Relaxed structures from a DFT study of Sb on N's site at the I1 stacking fault on (0001) in InN (P63mc)

They can include metastable forms and reference structures, such as a clean host or a free molecule. Learned potentials proposed many of the starting structures, and made any amorphous part.

A guest at one site (In108N107Sb), relaxed in r2SCAN:
216
Lattice="10.6427 -6.1446 0 0 12.2892 0 -1.7738 1.0241 25.7689" pbc="T T T"
N 7.092 0.001 2.145
N 7.095 6.145 2.148
N 1.773 9.216 2.148
N 5.321 -3.071 2.151
N 8.87 -3.076 2.163
N -0.002 0.002 2.159
N 3.549 0.003 2.159
N 1.774 3.071 2.164
N 5.32 3.068 2.159
N 8.868 3.071 2.151
N 0.004 6.145 2.163
N 3.544 6.144 2.159
In 5.326 -1.026 2.838
In 8.864 -1.022 2.829
In 7.098 2.045 2.838
In 5.325 5.122 2.831
In 8.864 5.118 2.836
In 0 8.198 2.838
In 3.547 8.197 2.836
In 7.09 8.189 2.838
In 1.774 11.261 2.831
In 0.002 2.048 2.853
In 3.547 2.048 2.853
In 1.774 5.118 2.853
N 5.33 -1.03 5.002
N 8.858 -1.019 4.991
N -0.001 2.047 5.026
N 3.548 2.047 5.026
N 7.104 2.042 5.002
N 1.774 5.121 5.027
N 5.331 5.125 4.992
N 8.859 5.115 5
N 0 8.203 5.002
N 3.547 8.203 5
N 7.085 8.187 5.002
N 1.774 11.253 4.992
In 5.321 -3.073 5.704
In 8.85 -3.063 5.671
In 3.548 -0.021 5.672
In 7.093 0.001 5.705
In 1.774 3.072 5.716
In 5.339 3.082 5.672
In 8.868 3.072 5.704
In 7.097 6.145 5.704
In -0.018 6.155 5.671
In 3.565 6.155 5.672
In 1.774 9.214 5.704
In -0.001 12.268 5.672
N 8.832 -3.053 7.83
N 3.548 -0.042 7.831
N 5.358 3.091 7.831
N -0.036 6.166 7.83
N 3.582 6.166 7.83
N -0.002 12.247 7.83
N 5.321 -3.073 7.87
N 7.091 0.001 7.871
N 1.773 3.072 7.916
N 8.868 3.072 7.87
N 7.098 6.146 7.87
N 1.773 9.212 7.871
In -0.068 2.009 8.449
In 1.773 5.198 8.449
In 3.614 2.009 8.45
In 5.325 -1.03 8.567
In 8.865 -1.023 8.566
In 7.101 2.046 8.567
In 5.324 5.122 8.566
In 8.864 5.115 8.567
In -0.003 8.198 8.567
In 3.549 8.198 8.567
In 7.088 8.191 8.567
In 1.773 11.26 8.566
N -0.081 2.001 10.602
N 3.628 2.001 10.603
N 1.773 5.213 10.602
N 1.773 -1.022 10.739
N 5.323 -1.025 10.733
N 8.871 -1.026 10.739
N 7.096 2.045 10.733
N 5.318 5.118 10.739
N 8.866 5.12 10.733
N 0.001 8.194 10.732
N 3.546 8.194 10.733
N 7.093 8.19 10.733
In 1.773 3.072 10.876
In 5.321 -3.073 11.418
In 8.871 -3.075 11.435
In -0.001 0.003 11.436
In 3.547 0.003 11.436
In 7.093 0 11.438
In 5.318 3.069 11.436
In 8.869 3.071 11.418
In 0.003 6.142 11.435
In 3.544 6.142 11.436
In 7.097 6.145 11.438
In 1.773 9.214 11.438
Sb 1.775 3.072 13.514
N 5.321 -3.072 13.585
N 8.738 -3.068 13.615
N 3.607 -0.115 13.616
N 7.065 0.016 13.619
N 5.452 3.076 13.616
N 8.869 3.071 13.585
N 7.124 6.161 13.619
N -0.069 6.253 13.615
N 3.617 6.254 13.616
N 1.774 9.182 13.619
N -0.061 12.173 13.616
In 8.897 -5.105 14.332
In 7.009 -2.016 14.328
In 5.293 1.04 14.332
In 8.798 1.08 14.327
In 7.181 4.128 14.328
In 1.774 7.135 14.332
In 5.392 7.226 14.327
In -0.015 10.15 14.328
In 3.561 10.15 14.328
In 1.772 0.627 14.456
In -0.344 4.293 14.456
In 3.891 4.294 14.456
N 8.871 -5.12 16.506
N 7.081 -2.044 16.502
N 5.318 1.025 16.506
N 8.857 1.032 16.502
N 7.109 4.1 16.502
N 1.773 7.164 16.506
N 5.332 7.177 16.502
N -0.003 10.226 16.502
N 3.55 10.226 16.502
N 1.773 0.949 16.594
N -0.064 4.132 16.593
N 3.611 4.132 16.594
In 1.774 3.072 17.102
In 5.321 -3.073 17.214
In 8.831 -3.087 17.238
In 3.578 -0.027 17.238
In 7.094 0 17.199
In 5.359 3.058 17.238
In 8.869 3.071 17.214
In 7.096 6.144 17.199
In -0.007 6.183 17.238
In 3.555 6.184 17.238
In 1.773 9.215 17.199
In -0.031 12.262 17.238
N 1.773 3.072 19.3
N 5.322 -3.073 19.378
N 8.856 -3.08 19.395
N 3.56 -0.008 19.396
N 7.097 -0.002 19.367
N 5.335 3.064 19.396
N 8.869 3.071 19.378
N 7.093 6.143 19.367
N -0.001 6.159 19.395
N 3.548 6.159 19.396
N 1.773 9.218 19.368
N -0.013 12.28 19.396
In 1.773 1.034 20.027
In 0.009 4.09 20.028
In 3.538 4.091 20.027
In 7.09 -2.044 20.071
In 5.33 1.018 20.077
In 8.862 1.025 20.071
In 7.1 4.101 20.071
In 1.773 7.177 20.076
In 5.328 7.17 20.072
In 8.861 7.164 20.076
In 0.002 10.233 20.072
In 3.545 10.233 20.071
N 7.094 -2.046 22.234
N 1.773 1.028 22.202
N 5.324 1.022 22.238
N 8.866 1.023 22.234
N 0.003 4.094 22.202
N 3.543 4.094 22.202
N 7.097 4.099 22.233
N 1.773 7.169 22.237
N 5.324 7.168 22.235
N 8.867 7.168 22.237
N 0.001 10.238 22.235
N 3.546 10.237 22.233
In 5.322 -3.072 22.917
In 8.875 -3.068 22.906
In 0.006 0.003 22.905
In 3.541 0.002 22.902
In 7.096 -0.001 22.924
In 1.773 3.072 22.901
In 5.315 3.076 22.902
In 8.869 3.071 22.917
In -0.001 6.137 22.906
In 3.547 6.137 22.905
In 7.097 6.145 22.921
In 1.774 9.215 22.921
N 5.323 -3.071 25.08
N 8.872 -3.07 25.073
N 0.002 0.003 25.073
N 3.543 0.001 25.068
N 7.097 -0.001 25.087
N 1.772 3.073 25.069
N 5.318 3.075 25.068
N 8.868 3.07 25.08
N 0 6.14 25.073
N 3.546 6.141 25.073
N 7.097 6.145 25.083
N 1.774 9.215 25.083
In 7.098 -2.052 25.766
In 3.548 -2.046 25.757
In -1.772 1.027 25.761
In 1.774 1.027 25.761
In 5.317 1.026 25.751
In 0.001 4.095 25.765
In 3.545 4.094 25.761
In 7.093 4.094 25.757
In -1.77 7.167 25.766
In 1.772 7.165 25.761
In 5.319 7.168 25.755
In 0 10.242 25.755

A guest at one site (In108N107Sb), relaxed in r2SCAN:
216
Lattice="10.6427 -6.1446 0 0 12.2892 0 -1.7738 1.0241 25.7689" pbc="T T T"
N 8.858 -3.066 2.14
N 7.103 -0.005 2.129
N 8.878 3.079 2.141
N -0.011 6.15 2.14
N 7.105 6.15 2.14
N 3.547 6.155 2.129
N 1.774 9.205 2.14
N 5.32 9.206 2.141
N -0.01 12.284 2.129
N 3.547 -0.003 2.159
N 1.77 3.074 2.16
N 5.324 3.073 2.159
In 7.094 -4.096 2.842
In 5.338 -1.035 2.811
In 8.868 -1.024 2.844
In -0.019 2.039 2.81
In 3.547 2.048 2.841
In 7.112 2.039 2.81
In 1.772 5.141 2.81
In 5.322 5.14 2.809
In 8.868 5.12 2.844
In -0.001 8.193 2.842
In 3.547 8.193 2.844
In 1.757 11.254 2.809
N 7.094 -4.097 5.008
N 5.353 -1.047 4.969
N 8.865 -1.023 5.012
N -0.037 2.031 4.969
N 3.547 2.048 5.033
N 7.13 2.031 4.969
N 8.87 5.121 5.012
N 1.77 5.16 4.969
N 5.323 5.16 4.968
N -0.001 8.192 5.008
N 3.547 8.19 5.012
N 1.74 11.242 4.968
In 3.546 -0.068 5.584
In 1.714 3.106 5.584
In 5.379 3.106 5.584
In 8.861 -3.07 5.703
In 0.003 0.002 5.708
In 7.09 0.002 5.709
In 8.875 3.074 5.704
In -0.007 6.149 5.703
In 3.547 6.14 5.708
In 7.1 6.149 5.703
In 1.771 9.209 5.703
In 5.322 9.209 5.703
N 3.546 -0.084 7.733
N 1.7 3.113 7.732
N 5.392 3.113 7.732
N 8.862 -3.064 7.87
N 0.022 0.013 7.885
N 7.07 0.013 7.885
N 8.873 3.08 7.87
N -0.012 6.144 7.87
N 3.546 6.117 7.885
N 7.104 6.144 7.87
N 1.777 9.207 7.87
N 5.315 9.207 7.87
In 3.546 2.048 8.056
In 1.794 -1.031 8.571
In 5.298 -1.031 8.571
In 8.852 -1.016 8.564
In 0.005 2.069 8.571
In 7.088 2.069 8.571
In 1.757 5.104 8.571
In 5.336 5.104 8.571
In 8.884 5.129 8.564
In -0.001 8.192 8.555
In 3.546 8.173 8.564
In 7.094 8.192 8.555
N 5.364 -1.146 10.746
N 8.826 -1.001 10.736
Sb 3.547 2.047 10.699
N -0.129 2.07 10.746
N 7.223 2.07 10.746
N 8.91 5.144 10.736
N 1.69 5.218 10.746
N 5.404 5.219 10.746
N 3.547 8.144 10.736
N -0.001 8.191 10.718
N 7.094 8.192 10.718
N 1.728 11.141 10.746
In 0.04 0.023 11.433
In 7.053 0.023 11.433
In 3.547 6.096 11.433
In 8.779 -3.028 11.451
In 8.957 3.117 11.451
In -0.085 6.197 11.451
In 7.178 6.198 11.451
In 1.768 9.116 11.451
In 5.324 9.117 11.451
In 3.546 -0.402 11.619
In 1.426 3.271 11.618
In 5.668 3.272 11.619
N 8.844 -3.052 13.632
N 0.014 0.008 13.615
N 7.08 0.008 13.615
N 8.893 3.093 13.632
N 3.547 6.127 13.615
N -0.031 6.154 13.632
N 7.126 6.155 13.632
N 1.779 9.184 13.632
N 5.315 9.184 13.632
N 3.547 -0.086 13.759
N 1.699 3.114 13.758
N 5.395 3.114 13.759
In 8.891 -5.099 14.328
In 7.064 -2.041 14.328
In 1.777 1.026 14.334
In 5.317 1.026 14.334
In 8.846 1.046 14.328
In 3.547 4.091 14.334
In 1.765 7.137 14.328
In 5.329 7.137 14.328
In 0.031 10.249 14.328
In -0.076 4.139 14.414
In 7.17 4.139 14.414
In 3.547 10.153 14.414
N 8.876 -5.113 16.498
N 7.085 -2.046 16.498
N 1.774 1.025 16.504
N 5.32 1.024 16.505
N 8.861 1.031 16.498
N 3.547 4.095 16.504
N 1.771 7.158 16.498
N 5.324 7.158 16.498
N 0.01 10.243 16.498
N -0.024 4.11 16.561
N 7.119 4.11 16.561
N 3.547 10.213 16.561
In 8.85 -3.073 17.211
In 0.004 0.002 17.194
In 3.547 -0.004 17.184
In 7.091 0.002 17.194
In 1.77 3.074 17.185
In 5.324 3.074 17.184
In 8.888 3.072 17.21
In 3.547 6.139 17.194
In -0.009 6.161 17.211
In 7.105 6.161 17.211
In 1.763 9.199 17.211
In 5.331 9.2 17.21
N 8.864 -3.074 19.372
N 0 0.001 19.36
N 3.547 0 19.353
N 7.096 0 19.36
N 1.773 3.073 19.355
N 5.321 3.073 19.353
N 8.876 3.071 19.371
N -0.001 6.15 19.372
N 3.547 6.145 19.36
N 7.098 6.151 19.373
N 1.77 9.211 19.373
N 5.326 9.212 19.371
In 3.548 -2.047 20.039
In 1.776 1.026 20.042
In 5.319 1.026 20.041
In 0.001 4.096 20.043
In 3.547 4.094 20.042
In 7.095 4.096 20.039
In 8.874 -5.12 20.058
In 7.094 -2.046 20.055
In 8.867 1.024 20.055
In 1.776 7.164 20.058
In 5.319 7.165 20.055
In 0.002 10.245 20.055
N 8.872 -5.119 22.221
N 3.548 -2.046 22.206
N 7.096 -2.048 22.217
N 1.774 1.026 22.209
N 5.319 1.026 22.209
N 8.869 1.024 22.217
N 0.001 4.096 22.211
N 3.547 4.095 22.21
N 7.094 4.095 22.205
N 1.775 7.166 22.221
N 5.319 7.167 22.217
N 0 10.244 22.217
In 5.319 -3.072 22.895
In 8.871 -3.069 22.902
In 0.005 0.002 22.904
In 3.546 0 22.896
In 7.093 0.002 22.894
In 1.774 3.072 22.9
In 5.321 3.074 22.896
In 8.868 3.074 22.895
In -0.002 6.142 22.902
In 3.549 6.14 22.904
In 7.095 6.142 22.892
In 1.776 9.218 22.892
N 5.321 -3.072 25.058
N 8.869 -3.069 25.068
N 0.003 -0.001 25.069
N 3.545 -0.001 25.063
N 7.096 0 25.056
N 1.774 3.072 25.068
N 5.322 3.075 25.063
N 8.868 3.073 25.058
N -0.003 6.143 25.068
N 3.55 6.143 25.069
N 7.094 6.143 25.054
N 1.774 9.219 25.054
In 7.09 -2.045 25.746
In 5.324 1.023 25.737
In 8.863 1.027 25.746
In 7.099 4.099 25.746
In 1.774 7.173 25.738
In 5.327 7.171 25.746
In 8.865 7.167 25.738
In 0.001 10.235 25.746
In 3.547 10.237 25.746
In 1.775 1.025 25.756
In 0 4.096 25.757
In 3.548 4.095 25.756

A guest at one site (In108N107Sb), relaxed in r2SCAN:
216
Lattice="10.6427 -6.1446 0 0 12.2892 0 -1.7738 1.0241 25.7689" pbc="T T T"
In 8.87 -3.073 0.016
In 1.78 3.07 0
In 8.869 3.072 0.016
In 0.001 6.144 0.011
In 3.547 6.145 0.016
In 7.096 6.144 0.011
In 0.005 12.285 0
N 5.322 -3.069 2.161
N 8.869 -3.073 2.176
N 0.001 -0.002 2.167
N 3.548 0 2.161
N 7.093 -0.002 2.161
N 1.776 3.072 2.167
N 5.318 3.071 2.161
N 8.869 3.073 2.176
N 0.001 6.145 2.172
N 3.547 6.144 2.176
N 7.095 6.144 2.172
N 1.773 9.22 2.161
In 7.092 2.046 2.846
In 3.548 8.197 2.846
In 7.093 -4.096 2.851
In 1.775 -1.024 2.853
In 5.321 -1.024 2.853
In 8.867 -1.022 2.851
In 0.002 2.047 2.852
In 3.548 2.047 2.853
In 1.773 5.12 2.858
In 5.321 5.118 2.851
In 8.87 5.122 2.858
In 0.003 8.194 2.851
N 7.095 -4.096 5.013
N 1.774 -1.026 5.019
N 5.325 -1.026 5.019
N 8.869 -1.023 5.013
N -0.001 2.049 5.019
N 3.549 2.049 5.019
N 7.093 2.047 5.009
N 1.773 5.125 5.023
N 5.321 5.12 5.013
N 8.865 5.119 5.023
N 0.001 8.194 5.013
N 3.548 8.195 5.009
In 8.864 -3.069 5.699
In 3.55 -0.001 5.699
In 7.1 0.003 5.701
In 1.774 3.075 5.699
In 5.326 3.075 5.701
In 8.867 3.066 5.699
In -0.005 6.149 5.701
In 3.553 6.15 5.699
In 7.089 6.147 5.701
In 1.774 9.212 5.701
In 5.321 9.212 5.701
In -0.002 12.288 5.7
N 8.859 -3.067 7.863
N 3.556 -0.005 7.866
N 7.109 0.004 7.863
N 1.774 3.081 7.866
N 5.331 3.078 7.865
N 8.865 3.058 7.862
N 7.081 6.149 7.864
N -0.011 6.155 7.864
N 3.558 6.155 7.862
N 1.774 9.206 7.865
N 5.324 9.203 7.863
N -0.008 12.284 7.866
In 5.343 -1.037 8.524
In -0.008 2.053 8.53
In 3.556 2.053 8.53
In 1.774 5.146 8.523
In 8.847 5.107 8.523
In 1.774 11.256 8.531
In 8.873 -1.025 8.569
In 7.093 2.045 8.57
In 5.317 5.12 8.569
In -0.002 8.197 8.569
In 3.549 8.197 8.57
In 7.098 8.189 8.569
N 5.371 -1.053 10.679
N 8.884 -1.03 10.738
N -0.003 2.05 10.694
N 3.551 2.049 10.694
N 7.083 2.038 10.739
N 5.307 5.114 10.738
N 8.82 5.091 10.678
N 1.774 5.177 10.678
N -0.002 8.208 10.738
N 3.55 8.208 10.739
N 7.108 8.183 10.738
N 1.774 11.262 10.694
In 3.596 -0.028 11.3
In 1.774 3.128 11.3
In -0.048 12.261 11.3
In 5.336 -3.075 11.429
In 8.881 -3.08 11.438
In 7.105 -0.011 11.43
In 5.309 3.065 11.438
In 8.855 3.069 11.429
In 7.086 6.133 11.429
In 0.005 6.158 11.429
In 3.543 6.158 11.429
In 1.774 9.231 11.438
N 3.616 -0.04 13.456
N 1.775 3.149 13.456
N -0.067 12.249 13.456
N 5.337 -3.07 13.603
N 8.893 -3.087 13.62
N 7.101 -0.015 13.603
N 5.299 3.058 13.62
N 8.855 3.074 13.603
N 7.091 6.129 13.602
N 0.011 6.155 13.602
N 3.538 6.155 13.603
N 1.775 9.242 13.62
In 1.774 1.023 13.813
In 7.115 -2.06 14.313
In 3.564 -2.033 14.304
In 5.316 1.001 14.304
In 8.87 1.023 14.286
In 0.023 4.1 14.303
In 3.527 4.101 14.304
In 7.077 4.084 14.313
In 8.876 7.146 14.303
In 1.775 7.19 14.313
In 5.322 7.167 14.286
In -0.015 10.256 14.304
Sb 1.774 1.023 16.438
N 8.87 1.022 16.448
N 5.322 7.168 16.448
N 7.136 -2.072 16.488
N 5.451 1.005 16.479
N 7.057 4.072 16.488
N -0.047 4.215 16.479
N 3.598 4.216 16.479
N 8.741 7.149 16.479
N 1.775 7.213 16.488
N -0.079 10.137 16.479
N 3.628 10.138 16.479
In 8.912 -3.098 17.181
In 7.185 -0.039 17.187
In 5.28 3.047 17.181
In 8.793 3.012 17.187
In 7.007 6.106 17.187
In -0.011 6.238 17.187
In 3.561 6.239 17.187
In 5.399 9.158 17.187
In 1.775 9.264 17.181
In 3.902 -0.205 17.343
In 1.776 3.479 17.342
In -0.353 12.084 17.342
N 8.876 -3.077 19.359
N 7.11 -0.006 19.362
N 5.316 3.068 19.359
N 8.858 3.062 19.362
N 7.082 6.138 19.362
N -0.001 6.158 19.362
N 3.551 6.158 19.362
N 1.775 9.223 19.359
N 5.334 9.207 19.362
N 3.614 -0.039 19.474
N 1.775 3.147 19.474
N -0.065 12.25 19.474
In 1.774 1.023 19.977
In 7.1 -2.051 20.056
In 5.364 1.039 20.105
In 8.87 1.023 20.074
In -0.034 4.124 20.104
In 3.583 4.124 20.105
In 7.093 4.094 20.056
In 1.774 7.172 20.056
In 5.322 7.168 20.074
In 8.828 7.184 20.105
In -0.006 10.196 20.105
In 3.555 10.195 20.104
N 7.095 -2.048 22.225
N 1.774 1.024 22.171
N 8.87 1.023 22.237
N 7.097 4.097 22.225
N 1.774 7.167 22.225
N 5.322 7.168 22.237
N 8.854 -5.113 22.26
N 5.337 1.032 22.261
N -0.014 4.105 22.26
N 3.562 4.105 22.261
N 0 10.224 22.261
N 3.549 10.223 22.26
In 5.331 -3.075 22.933
In 8.86 -3.068 22.942
In 0.007 0.004 22.892
In 3.54 0.004 22.89
In 7.102 -0.007 22.933
In 1.774 3.063 22.892
In 5.331 3.077 22.941
In 8.86 3.069 22.933
In 7.089 6.138 22.933
In 0.003 6.153 22.933
In 3.546 6.153 22.933
In 1.774 9.206 22.941
N 5.326 -3.073 25.094
N 8.868 -3.072 25.102
N 0.003 0.002 25.065
N 3.544 0.002 25.064
N 7.098 -0.003 25.094
N 1.773 3.069 25.065
N 5.324 3.074 25.1
N 8.865 3.071 25.094
N 0.002 6.147 25.094
N 3.546 6.148 25.094
N 7.093 6.142 25.094
N 1.774 9.214 25.1
In 3.549 -2.042 25.764
In 1.774 1.024 25.763
In 5.317 1.019 25.764
In 3.541 4.094 25.765
In -0.001 10.247 25.765

A guest at one site (In108N107Sb), relaxed in r2SCAN:
216
Lattice="10.6427 -6.1446 0 0 12.2892 0 -1.7738 1.0241 25.7689" pbc="T T T"
N 5.321 -3.072 2.148
N 8.83 -3.054 2.104
N 3.551 -0.043 2.105
N 7.096 -0.001 2.15
N 5.36 3.091 2.105
N 8.869 3.072 2.148
N 7.094 6.144 2.149
N -0.036 6.169 2.104
N 3.583 6.169 2.105
N 1.774 9.218 2.149
N -0.004 12.246 2.105
N 1.774 3.072 2.177
In -0.065 2.011 2.714
In 3.612 2.011 2.715
In 1.774 5.195 2.714
In 1.773 -1.022 2.846
In 5.328 -1.029 2.844
In 8.871 -1.026 2.846
In 7.102 2.045 2.844
In 5.319 5.119 2.846
In 8.862 5.116 2.844
In -0.001 8.2 2.844
In 3.548 8.201 2.844
In 7.088 8.189 2.844
N -0.077 2.004 4.862
N 3.624 2.004 4.863
N 1.774 5.208 4.862
N 1.774 -1.001 5.022
N 5.332 -1.023 5.011
N 8.889 -1.036 5.022
N 7.1 2.038 5.01
N 5.301 5.109 5.022
N 8.858 5.121 5.01
N 0.006 8.202 5.01
N 3.541 8.202 5.01
N 7.09 8.183 5.01
In 1.773 3.072 5.156
In 5.321 -3.072 5.691
In 8.876 -3.092 5.707
In -0.014 0.016 5.707
In 3.561 0.016 5.707
In 7.111 -0.009 5.711
In 5.314 3.053 5.708
In 8.869 3.072 5.691
In 0.02 6.148 5.707
In 3.527 6.148 5.707
In 7.079 6.136 5.711
In 1.774 9.235 5.711
Sb 1.774 3.072 7.793
N 5.321 -3.072 7.853
N 8.741 -3.089 7.882
N 3.626 -0.101 7.882
N 7.134 -0.022 7.887
N 5.45 3.056 7.882
N 8.869 3.072 7.853
N 7.057 6.123 7.887
N -0.049 6.263 7.882
N 3.597 6.264 7.882
N 1.774 9.261 7.887
N -0.079 12.186 7.882
In 5.397 -1.08 8.589
In 1.774 -0.977 8.583
In 8.909 -1.047 8.583
In 7.183 2.011 8.589
In 5.282 5.098 8.583
In 8.794 5.063 8.589
In 7.008 8.156 8.588
In -0.011 8.286 8.589
In 3.559 8.287 8.589
In -0.342 1.851 8.737
In 3.89 1.852 8.737
In 1.775 5.515 8.736
N 1.774 -1.015 10.762
N 5.334 -1.033 10.763
N 8.877 -1.028 10.762
N 7.11 2.042 10.763
N 5.314 5.116 10.762
N 8.857 5.111 10.763
N -0.002 8.208 10.763
N 3.55 8.208 10.763
N 7.081 8.187 10.763
N -0.063 2.012 10.867
N 3.611 2.012 10.867
N 1.774 5.194 10.867
In 1.774 3.072 11.382
In 5.322 -3.072 11.479
In 8.829 -3.059 11.506
In 3.557 -0.041 11.506
In 7.1 -0.003 11.459
In 5.362 3.085 11.507
In 8.869 3.072 11.479
In 7.091 6.142 11.459
In -0.031 6.173 11.506
In 3.579 6.173 11.506
In 1.774 9.222 11.459
In -0.009 12.248 11.506
N 5.322 -3.072 13.649
N 7.091 0.002 13.634
N 1.774 3.072 13.585
N 8.869 3.072 13.649
N 7.1 6.147 13.634
N 1.774 9.212 13.634
N 8.855 -3.064 13.669
N 3.548 -0.016 13.669
N 5.336 3.08 13.669
N -0.014 6.153 13.669
N 3.562 6.153 13.669
N 0 12.273 13.669
In 8.871 -5.119 14.338
In 1.774 1.036 14.321
In 5.321 1.025 14.338
In 0.01 4.091 14.322
In 3.538 4.091 14.321
In 1.774 7.167 14.337
In 7.086 -2.037 14.351
In 8.855 1.027 14.351
In 7.106 4.108 14.35
In 5.336 7.172 14.352
In 0.005 10.227 14.352
In 3.543 10.227 14.35
N 8.87 -5.119 16.502
N 7.093 -2.044 16.512
N 1.773 1.029 16.49
N 5.322 1.024 16.503
N 8.864 1.024 16.512
N 0.003 4.094 16.491
N 3.543 4.094 16.49
N 7.099 4.1 16.511
N 1.773 7.167 16.502
N 5.326 7.169 16.513
N 0.002 10.236 16.513
N 3.546 10.235 16.511
In 5.322 -3.072 17.196
In 8.872 -3.07 17.183
In 0.003 0.002 17.182
In 3.543 0.001 17.179
In 7.092 0.002 17.199
In 1.773 3.073 17.188
In 5.318 3.075 17.179
In 8.869 3.071 17.196
In -0.001 6.14 17.183
In 3.547 6.14 17.182
In 7.101 6.147 17.196
In 1.774 9.21 17.196
N 0.001 0.002 19.349
N 3.544 0.001 19.345
N 5.319 3.074 19.345
N 3.546 6.142 19.349
N 5.323 -3.071 19.357
N 8.871 -3.071 19.35
N 7.096 0 19.362
N 1.772 3.073 19.353
N 8.868 3.07 19.357
N 0 6.142 19.35
N 7.098 6.146 19.357
N 1.774 9.213 19.357
In 8.871 -5.118 20.039
In 7.098 -2.051 20.041
In 3.547 -2.046 20.034
In 1.775 1.025 20.038
In 5.317 1.026 20.029
In 8.872 1.023 20.041
In 0 4.096 20.043
In 3.547 4.095 20.038
In 7.093 4.095 20.034
In 1.772 7.165 20.039
In 5.32 7.168 20.032
In 0 10.242 20.032
N 8.867 -5.119 22.205
N 7.095 -2.052 22.207
N 3.547 -2.047 22.196
N 1.776 1.025 22.204
N 5.318 1.025 22.191
N 8.872 1.025 22.207
N 0 4.096 22.21
N 3.547 4.093 22.204
N 7.094 4.096 22.196
N 1.771 7.169 22.205
N 5.322 7.169 22.193
N 0 10.24 22.193
In 8.869 -3.073 22.897
In 3.552 -0.002 22.885
In 7.09 0.003 22.874
In 1.774 3.072 22.895
In 5.325 3.069 22.885
In 8.869 3.078 22.884
In 0 6.144 22.897
In 3.551 6.146 22.876
In 7.09 6.142 22.883
In 1.773 9.222 22.883
In 5.316 9.213 22.884
In 0 12.285 22.876
N 3.558 -0.006 25.047
N 7.085 0.006 25.035
N 5.332 3.066 25.047
N 8.869 3.085 25.047
N 3.557 6.15 25.036
N 7.084 6.139 25.046
N 1.773 9.229 25.046
N 5.31 9.21 25.047
N 0 12.278 25.036
N 8.866 -3.074 25.069
N 1.777 3.07 25.068
N 0 6.148 25.069
In 7.075 -2.038 25.715
In 1.775 1.002 25.716
In 8.85 1.036 25.715
In 3.567 4.106 25.716
In 8.867 7.146 25.716
In 1.792 7.181 25.716
In 3.547 -2.049 25.751
In 5.32 1.024 25.752
In 0 4.096 25.751
In 7.095 4.096 25.751
In 5.322 7.169 25.751
In 0 10.24 25.751
